Relaxed surfaces of CuS2 (C2/m)

Miller indices refer to the conventional cell with roughly a = 18.0 Å, b = 3.6 Å, c = 4.7 Å, beta = 97.6°. A slab's termination, or an adsorbate's site, needn't be the most stable one. Unless it was free, the lattice is the bulk crystal's, which may come from another functional.

A (100) slab (6 Cu and 12 S atoms), relaxed in r2SCAN:
18
Lattice="3.5641 0 0 0 4.7127 0 0 0 30.112" pbc="T T F"
S 0 1.357 7.007
Cu 1.782 4.693 7.794
S 0 3.098 8.085
S 1.782 0.813 10.024
Cu 0 2.33 10.574
S 1.782 3.851 11.182
S 0 1.496 12.984
Cu 1.782 4.702 13.474
S 0 3.164 14.12
S 1.782 0.232 15.992
Cu 0 3.406 16.638
S 1.782 1.9 17.128
S 0 4.257 18.93
Cu 1.782 1.066 19.538
S 0 2.583 20.088
S 1.782 0.298 22.027
Cu 0 3.415 22.318
S 1.782 2.038 23.105
